Relaxed structures from a DFT study of interstitial H at the P core of the 90° Shockley partial in InP (F-43m)

They can include metastable forms and reference structures, such as a clean host or a free molecule. Learned potentials proposed many of the starting structures, and made any amorphous part.

The defect in the dipole's cell (HIn288P288, charge -1), relaxed in r2SCAN:
577
Lattice="20.4103 -20.5032 0.021 22.9027 20.5032 -0.0398 0 0 16.707" pbc="T T T"
In 23.638 -16.654 0.039
P 16.29 -14.069 0.039
P 23.521 -14.096 0.019
In 18.713 -13.226 0.03
P 11.418 -10.679 0.045
P 18.677 -10.667 0.018
In 13.84 -9.802 0.018
In 21.092 -9.817 0.006
In 8.952 -6.372 0.033
In 16.327 -6.394 0.002
P 37.665 -3.891 0.025
P 8.855 -3.817 0.034
In 3.98 -2.988 0.043
P 39.736 -0.432 0.04
In 8.199 0.402 0.049
P 36.903 2.988 0.033
In 31.888 3.756 0.047
In 39.327 3.882 0.019
P 31.891 6.342 0.024
P 24.598 6.425 -0.021
P 17.444 6.454 -0.017
In 34.313 7.237 0.02
In 19.833 7.298 -0.019
In 27.022 7.264 -0.016
P 27.053 9.825 -0.005
P 19.837 9.85 -0.005
In 15.042 10.637 0
In 22.237 10.695 -0.007
In 29.474 10.679 0.008
P 14.998 13.184 0.039
P 29.441 13.242 0
P 22.186 13.251 0.006
In 17.379 14.056 -0.003
In 24.593 14.099 0.002
P 24.47 16.654 0.01
In 19.624 17.507 0.019
P 21.245 -17.517 0.052
In 33.119 -3.169 0.149
P 3.599 -0.445 0.118
In 1.197 0.437 0.088
In 14.547 0.597 0.192
P 33.719 -0.674 0.621
P 35.74 -0.698 1.51
In 12.063 0.595 1.469
P 12.751 -3.722 1.939
P 29.943 -0.506 1.9
In 25.373 0.447 1.945
In 12.67 -6.3 2.044
P 27.196 -3.871 2.033
In 29.593 -3.053 2.03
P 22.931 -0.423 2.03
P 11.434 3.038 2.016
P 25.707 2.993 2.03
In 28.167 3.814 2.028
In 6.769 3.894 2.047
In 13.795 3.944 2.04
In 9.071 7.274 2.025
P 17.649 -17.477 2.144
In 20.066 -16.635 2.137
P 19.924 -14.083 2.118
P 27.089 -14.064 2.071
In 15.032 -13.268 2.129
In 22.331 -13.236 2.105
P 15.033 -10.688 2.114
P 22.285 -10.68 2.093
P 29.445 -10.69 2.063
In 31.856 -9.915 2.065
In 10.215 -9.768 2.133
In 17.46 -9.823 2.108
In 24.684 -9.822 2.083
P 31.826 -7.381 2.055
P 17.509 -7.256 2.104
P 24.707 -7.268 2.071
P 10.231 -7.182 2.12
In 19.934 -6.402 2.087
In 27.108 -6.428 2.059
P 5.234 -3.825 2.141
P 20.083 -3.841 2.083
In 36.449 -3.176 2.135
In 22.506 -2.963 2.051
In 15.274 -2.927 2.059
P 15.905 -0.441 2.112
In 18.274 0.434 2.095
In 40.897 0.489 2.099
P 4.407 2.974 2.102
P 18.509 2.991 2.069
In 35.543 3.686 2.109
In 20.9 3.867 2.066
P 35.515 6.292 2.107
P 21.003 6.425 2.073
P 28.245 6.385 2.062
P 13.848 6.477 2.066
In 30.678 7.236 2.109
In 16.25 7.272 2.073
In 23.407 7.283 2.073
P 16.245 9.817 2.087
P 23.436 9.842 2.085
P 30.706 9.817 2.095
In 18.631 10.686 2.086
In 25.849 10.694 2.086
P 18.573 13.242 2.099
P 25.815 13.255 2.094
In 20.968 14.091 2.093
In 28.233 14.119 2.097
P 20.835 16.651 2.102
In 23.229 17.51 2.09
P 22.875 20.062 2.097
In 34.207 -6.563 2.175
In 7.656 -2.922 2.165
In 4.827 0.431 2.18
P 33.032 2.843 2.194
P 34.101 -4.026 2.304
P 7.273 -0.381 2.276
In 32.254 0.379 2.475
H 35.515 0.081 2.68
P 12.326 -0.422 3.859
In 28.794 0.416 3.977
P 28.231 -7.343 4.148
P 30.609 -4.093 4.098
P 23.657 -3.847 4.139
In 26.06 -2.989 4.117
In 11.646 -2.886 4.099
P 26.409 -0.442 4.089
P 29.351 2.935 4.138
P 14.93 2.976 4.113
P 22.088 2.994 4.145
In 17.316 3.841 4.149
In 10.277 3.934 4.117
In 24.51 3.855 4.129
P 10.265 6.475 4.114
P 21.24 -17.517 4.228
In 23.642 -16.662 4.213
P 16.292 -14.071 4.218
P 23.511 -14.108 4.195
In 25.906 -13.256 4.178
In 18.716 -13.231 4.206
P 11.421 -10.686 4.212
P 18.678 -10.676 4.192
P 25.849 -10.705 4.17
In 28.246 -9.882 4.156
In 13.831 -9.77 4.193
In 21.091 -9.826 4.181
P 21.128 -7.269 4.17
P 13.857 -7.186 4.165
In 30.645 -6.613 4.151
In 16.305 -6.364 4.189
In 23.531 -6.402 4.156
In 9.033 -6.245 4.213
P 16.424 -3.801 4.19
P 37.668 -3.846 4.245
P 9.073 -3.64 4.221
In 3.944 -2.994 4.216
In 18.889 -2.96 4.167
P 3.558 -0.45 4.208
P 19.355 -0.429 4.221
P 39.768 -0.441 4.189
In 1.154 0.436 4.206
In 14.721 0.403 4.19
In 21.784 0.443 4.153
P 36.903 2.998 4.211
P 7.888 3.099 4.156
In 39.341 3.888 4.19
P 17.41 6.401 4.163
P 24.619 6.419 4.15
P 31.876 6.351 4.216
In 34.31 7.228 4.19
In 12.661 7.286 4.155
In 19.802 7.27 4.161
In 27.042 7.272 4.152
P 12.645 9.823 4.151
P 19.819 9.829 4.174
P 27.083 9.842 4.167
In 15.053 10.621 4.184
In 22.22 10.685 4.172
In 29.506 10.723 4.18
P 15.02 13.158 4.221
P 22.168 13.243 4.185
P 29.513 13.305 4.177
In 17.377 14.084 4.192
In 24.575 14.091 4.179
P 24.441 16.648 4.182
In 19.643 17.489 4.201
In 31.842 3.773 4.267
In 32.901 -3.154 4.398
In 8.385 0.585 4.403
In 37.524 0.589 4.655
P 32.206 -0.656 4.896
In 10.865 0.588 5.666
P 30.166 -0.669 5.838
P 29.447 -10.692 6.246
P 24.687 -7.282 6.247
In 27.09 -6.46 6.238
P 27.147 -3.907 6.212
P 20.091 -3.847 6.244
In 29.545 -3.158 6.169
In 22.512 -2.975 6.236
P 22.935 -0.436 6.238
In 25.341 0.456 6.215
P 11.445 3.038 6.181
P 18.487 2.984 6.241
P 25.693 3 6.226
In 20.893 3.849 6.23
In 28.14 3.842 6.214
In 13.833 3.863 6.218
P 13.843 6.418 6.227
P 21 6.411 6.243
P 28.238 6.405 6.247
In 9.072 7.268 6.214
In 23.407 7.269 6.238
P 17.618 -17.516 6.328
In 20.035 -16.657 6.317
P 19.908 -14.1 6.299
P 27.087 -14.073 6.278
In 22.317 -13.252 6.285
In 15.072 -13.22 6.312
P 15.051 -10.653 6.279
P 22.271 -10.694 6.272
In 31.852 -9.888 6.263
In 10.22 -9.778 6.302
In 17.477 -9.813 6.281
In 24.67 -9.835 6.254
P 31.831 -7.355 6.262
P 17.522 -7.254 6.263
P 10.232 -7.189 6.297
In 34.222 -6.528 6.322
In 19.944 -6.402 6.259
In 12.669 -6.303 6.278
P 5.209 -3.853 6.291
P 12.741 -3.719 6.28
In 36.461 -3.007 6.343
In 7.619 -2.928 6.285
In 15.245 -2.91 6.301
P 36.042 -0.467 6.31
P 7.011 -0.439 6.329
In 4.646 0.421 6.326
In 18.119 0.438 6.296
In 40.918 0.437 6.335
P 4.393 2.978 6.287
P 33.199 2.996 6.35
In 35.641 3.845 6.337
In 6.767 3.881 6.271
P 35.56 6.407 6.283
In 16.234 7.261 6.254
In 30.672 7.253 6.297
P 16.239 9.81 6.277
P 23.434 9.829 6.254
P 30.704 9.829 6.274
In 18.623 10.688 6.261
In 25.847 10.677 6.255
P 18.568 13.246 6.282
P 25.805 13.237 6.261
In 20.963 14.097 6.276
In 28.22 14.097 6.258
P 20.833 16.655 6.297
In 23.228 17.512 6.276
P 22.923 20.07 6.278
P 34.154 -4.002 6.398
P 15.66 -0.374 6.414
In 33.588 0.493 6.684
P 10.585 -0.44 8.037
In 29.149 0.403 8.116
P 26.635 -0.44 8.21
P 25.856 -10.672 8.345
In 28.259 -9.852 8.332
P 28.255 -7.31 8.329
P 13.89 -7.232 8.342
In 30.653 -6.5 8.341
In 23.534 -6.4 8.34
P 30.653 -3.967 8.295
P 16.477 -3.841 8.345
P 23.676 -3.84 8.325
In 18.92 -2.982 8.341
In 26.085 -2.964 8.305
In 11.272 -2.908 8.272
P 19.359 -0.448 8.332
In 21.761 0.447 8.31
P 7.943 2.977 8.337
P 22.073 2.996 8.323
P 29.406 2.955 8.269
P 15.01 3.109 8.329
In 10.302 3.893 8.28
In 17.383 3.91 8.334
In 24.494 3.864 8.315
P 10.261 6.439 8.296
P 24.602 6.42 8.333
P 17.445 6.453 8.34
In 12.662 7.252 8.313
In 19.832 7.3 8.332
In 27.027 7.258 8.341
P 12.65 9.792 8.318
P 27.055 9.821 8.349
P 19.836 9.852 8.345
In 22.237 10.696 8.344
P 21.233 -17.524 8.404
In 23.626 -16.662 8.392
P 16.282 -14.1 8.398
P 23.513 -14.105 8.373
In 18.698 -13.242 8.39
In 25.895 -13.216 8.351
P 11.419 -10.678 8.398
P 18.671 -10.679 8.373
In 13.841 -9.802 8.376
In 21.085 -9.825 8.362
P 21.125 -7.264 8.352
In 8.952 -6.373 8.387
In 16.328 -6.394 8.357
P 37.646 -3.859 8.426
P 8.855 -3.818 8.388
In 3.976 -2.988 8.392
P 39.684 -0.43 8.379
In 1.176 0.43 8.427
In 8.198 0.402 8.403
P 36.875 2.926 8.395
In 31.885 3.774 8.433
In 39.28 3.837 8.387
P 31.888 6.357 8.384
In 34.317 7.236 8.387
In 15.038 10.65 8.363
In 29.476 10.675 8.366
P 14.99 13.194 8.407
P 29.442 13.239 8.355
P 22.184 13.251 8.357
In 17.358 14.097 8.37
In 24.59 14.099 8.352
P 24.467 16.654 8.357
In 19.606 17.525 8.38
In 33 -3.066 8.47
P 3.585 -0.446 8.459
In 37.198 0.34 8.5
In 14.546 0.598 8.545
P 33.65 -0.701 8.84
In 12.062 0.596 9.822
P 12.751 -3.722 10.292
P 29.959 -0.511 10.317
In 25.394 0.437 10.303
P 27.091 -14.064 10.424
P 22.28 -10.688 10.447
P 29.453 -10.683 10.415
In 31.865 -9.892 10.42
In 24.679 -9.827 10.438
P 31.851 -7.36 10.409
P 24.701 -7.274 10.427
In 19.935 -6.402 10.442
In 27.101 -6.432 10.414
In 12.669 -6.3 10.397
P 27.186 -3.878 10.398
P 20.087 -3.842 10.439
In 22.511 -2.964 10.41
In 29.581 -3.046 10.385
In 15.275 -2.927 10.412
P 22.943 -0.425 10.386
In 18.274 0.433 10.445
P 11.434 3.039 10.37
P 18.511 2.99 10.421
P 25.714 2.987 10.387
In 28.177 3.804 10.386
In 6.767 3.894 10.399
In 13.794 3.945 10.394
In 20.902 3.866 10.416
P 21.004 6.424 10.423
P 28.249 6.379 10.418
P 13.847 6.478 10.421
In 9.074 7.28 10.379
In 16.248 7.276 10.428
In 23.408 7.284 10.424
P 16.245 9.819 10.442
P 23.436 9.843 10.436
In 18.63 10.687 10.435
In 25.849 10.695 10.438
P 18.575 13.237 10.444
P 25.813 13.256 10.445
In 20.964 14.098 10.443
In 28.231 14.12 10.449
P 20.837 16.649 10.448
In 23.225 17.509 10.44
P 22.882 20.057 10.441
P 17.631 -17.514 10.5
In 20.035 -16.654 10.491
P 19.918 -14.097 10.472
In 15.025 -13.276 10.486
In 22.322 -13.245 10.459
P 15.035 -10.692 10.467
In 10.216 -9.769 10.486
In 17.459 -9.825 10.462
P 17.51 -7.257 10.458
P 10.23 -7.182 10.473
In 34.215 -6.451 10.525
P 5.229 -3.823 10.492
In 7.652 -2.922 10.517
In 36.482 -2.89 10.513
P 15.905 -0.441 10.464
In 4.815 0.429 10.526
In 40.881 0.433 10.459
P 33.05 2.836 10.542
P 4.405 2.973 10.453
In 35.571 3.661 10.499
P 35.515 6.286 10.459
In 30.684 7.229 10.479
P 30.707 9.813 10.455
P 34.15 -3.922 10.593
P 7.264 -0.381 10.627
P 36.012 -0.411 10.578
In 32.364 0.32 10.726
P 12.325 -0.422 12.211
P 30.634 -4.08 12.446
In 28.804 0.42 12.353
In 37.424 0.414 12.444
P 23.513 -14.109 12.547
In 25.907 -13.255 12.529
P 18.68 -10.677 12.545
P 25.853 -10.703 12.522
In 28.251 -9.877 12.506
In 13.831 -9.77 12.542
In 21.092 -9.825 12.535
P 21.13 -7.268 12.525
P 28.24 -7.338 12.5
P 13.856 -7.185 12.517
In 30.652 -6.596 12.495
In 16.305 -6.364 12.541
In 23.533 -6.401 12.512
P 37.699 -3.87 12.549
P 16.424 -3.8 12.542
P 23.662 -3.846 12.501
In 18.888 -2.96 12.519
In 26.066 -2.988 12.482
In 11.645 -2.886 12.451
P 26.416 -0.443 12.459
In 14.72 0.402 12.542
In 21.781 0.444 12.5
P 29.358 2.937 12.502
P 14.93 2.974 12.466
P 22.088 2.995 12.497
P 7.887 3.1 12.509
In 17.316 3.84 12.501
In 10.276 3.937 12.47
In 24.51 3.857 12.479
In 39.31 3.861 12.545
P 17.411 6.399 12.515
P 24.618 6.42 12.502
P 10.265 6.478 12.468
In 34.313 7.227 12.532
In 12.661 7.292 12.509
In 19.803 7.267 12.511
In 27.041 7.274 12.501
P 12.646 9.828 12.505
P 19.822 9.824 12.521
P 27.082 9.845 12.519
In 15.048 10.642 12.53
In 22.22 10.687 12.523
In 29.505 10.724 12.535
P 22.169 13.243 12.533
P 29.511 13.306 12.53
In 17.385 14.089 12.535
In 24.573 14.094 12.531
P 24.439 16.649 12.535
In 19.655 17.52 12.547
P 21.237 -17.521 12.577
In 23.636 -16.664 12.564
P 16.299 -14.084 12.567
In 18.713 -13.234 12.557
P 11.42 -10.686 12.566
In 9.032 -6.245 12.566
P 9.07 -3.639 12.573
In 3.941 -2.993 12.569
P 3.557 -0.449 12.561
P 19.353 -0.429 12.572
P 39.836 -0.434 12.602
In 1.149 0.43 12.559
P 36.914 2.963 12.58
In 31.869 3.729 12.616
P 31.887 6.324 12.579
P 15.02 13.178 12.555
In 32.936 -3.127 12.688
In 8.379 0.585 12.753
P 32.257 -0.639 13.278
In 10.862 0.588 14.016
P 30.21 -0.643 14.214
In 29.583 -3.127 14.509
P 36.222 -0.459 14.524
P 11.444 3.038 14.534
P 27.09 -14.069 14.631
In 15.077 -13.215 14.646
In 22.325 -13.244 14.637
P 22.28 -10.686 14.625
P 29.452 -10.684 14.598
P 15.053 -10.649 14.629
In 31.856 -9.875 14.616
In 17.478 -9.81 14.63
In 24.679 -9.826 14.607
P 17.522 -7.251 14.616
P 24.7 -7.273 14.601
P 31.844 -7.338 14.61
In 19.944 -6.4 14.612
In 27.104 -6.448 14.588
In 12.668 -6.303 14.63
P 5.207 -3.85 14.645
P 27.184 -3.895 14.571
P 20.087 -3.845 14.598
P 12.739 -3.719 14.632
In 22.508 -2.973 14.59
In 36.513 -3.013 14.621
In 7.618 -2.927 14.638
P 22.92 -0.433 14.592
In 18.116 0.439 14.647
In 25.32 0.465 14.559
P 4.393 2.98 14.638
P 18.486 2.984 14.593
P 25.689 3.006 14.58
In 6.767 3.884 14.624
In 13.832 3.861 14.57
In 20.891 3.851 14.582
In 28.135 3.856 14.557
In 35.665 3.858 14.637
P 13.843 6.416 14.578
P 20.999 6.413 14.596
P 28.236 6.415 14.6
P 35.562 6.417 14.635
In 30.676 7.247 14.641
In 9.074 7.274 14.568
In 16.233 7.261 14.602
In 23.405 7.271 14.589
P 16.239 9.81 14.618
P 23.432 9.831 14.607
P 30.705 9.825 14.628
In 18.629 10.674 14.611
In 25.845 10.679 14.607
P 18.582 13.226 14.619
P 25.803 13.24 14.614
In 20.97 14.097 14.628
In 28.218 14.1 14.611
P 20.843 16.651 14.644
In 23.235 17.517 14.635
P 17.635 -17.504 14.683
In 20.045 -16.648 14.668
P 19.918 -14.092 14.65
In 10.219 -9.779 14.653
P 10.231 -7.189 14.651
In 34.237 -6.517 14.659
P 34.191 -3.978 14.717
In 15.242 -2.91 14.653
P 7.01 -0.438 14.683
In 4.644 0.422 14.68
In 40.959 0.455 14.675
P 33.245 2.935 14.718
P 22.957 20.073 14.657
P 15.658 -0.374 14.766
In 33.866 0.439 14.93
P 10.586 -0.44 16.389
In 29.098 0.431 16.428
P 30.72 -3.91 16.649
In 26.088 -2.96 16.648
In 11.272 -2.908 16.625
P 26.609 -0.431 16.557
In 37.365 0.483 16.55
P 29.399 2.969 16.617
In 10.302 3.892 16.632
P 10.261 6.438 16.649
In 25.904 -13.204 16.704
P 25.869 -10.657 16.698
In 28.273 -9.833 16.684
P 21.13 -7.258 16.704
P 28.28 -7.283 16.681
P 13.889 -7.232 16.695
In 30.681 -6.466 16.686
In 23.539 -6.396 16.69
P 16.474 -3.841 16.699
P 23.679 -3.836 16.676
In 18.915 -2.981 16.693
P 19.351 -0.447 16.686
In 21.75 0.451 16.662
P 7.942 2.978 16.69
P 22.069 2.999 16.677
P 15.01 3.108 16.682
In 17.382 3.91 16.687
In 24.488 3.87 16.665
In 12.662 7.249 16.664
P 12.65 9.79 16.668
